Relaxed point defects in PbThSe3 (Pnma)

Each is one defect in a periodic cell, named by the atoms that it adds and removes. Nearby atoms may have rearranged, and its site needn't be the most stable one. Unless it was free, the lattice is the bulk crystal's, which may come from another functional.

One interstitial H atom (HPb12Se36Th12, charge +1), loosely relaxed in r2SCAN+rVV10:
61
Lattice="-11.5838 0 0 0 0 -11.9136 0 -12.1636 0" pbc="T T T"
Th -9.521 -9.071 -11.736
Th -9.452 -5.059 -11.748
Th -9.521 -1.049 -11.724
Se -4.332 -9.127 -11.3
Se -4.328 -5.058 -11.269
Se -4.329 -0.989 -11.3
Se -0.674 -9.115 -10.489
Se -0.652 -5.059 -10.485
Se -0.676 -0.999 -10.483
Se -9.044 -11.14 -9.699
Pb -5.882 -7.084 -9.677
Pb -5.883 -3.027 -9.676
Se -9.139 -7.085 -9.612
Se -9.137 -3.039 -9.606
Pb -5.732 -11.139 -9.538
Pb -0.018 -11.136 -8.16
Se -3.357 -7.101 -8.155
Se -3.356 -3.017 -8.155
Se -3.298 -11.139 -8.135
Pb -0.101 -7.077 -8.133
Pb -0.103 -3.038 -8.13
Se -6.391 -9.124 -7.311
Se -6.41 -5.061 -7.331
Se -6.392 -0.998 -7.313
Se -10.105 -9.119 -6.561
Se -10.104 -0.991 -6.562
Se -10.134 -5.056 -6.542
Th -3.634 -5.061 -6.05
Th -3.626 -9.107 -6.001
Th -3.625 -1.012 -6.003
Th -8.022 -7.08 -5.859
Th -8.021 -3.041 -5.862
Th -7.998 -11.141 -5.832
Se -1.513 -11.146 -5.337
Se -1.536 -7.085 -5.311
Se -1.537 -3.041 -5.31
Se -5.246 -3.05 -4.553
Se -5.224 -11.143 -4.51
Se -5.247 -7.07 -4.549
Pb -11.557 -9.112 -3.737
Se -8.279 -9.093 -3.729
Se -8.318 -5.061 -3.728
Pb -0.014 -5.061 -3.698
Pb -11.551 -1.012 -3.74
Se -8.274 -1.031 -3.729
H -7.947 -11.229 -2.164
Se -2.53 -9.102 -2.249
Pb -5.674 -9.011 -2.245
Pb -5.839 -5.067 -2.178
Se -2.556 -5.057 -2.218
Pb -5.654 -1.136 -2.241
Se -2.526 -1.018 -2.249
Se -11.032 -11.147 -1.365
Se -11.049 -7.077 -1.357
Se -11.048 -3.045 -1.354
Se -7.411 -11.152 -0.754
Se -7.385 -7.101 -0.581
Se -7.384 -3.028 -0.578
Th -2.225 -11.142 -0.123
Th -2.236 -7.077 -0.089
Th -2.233 -3.044 -0.084
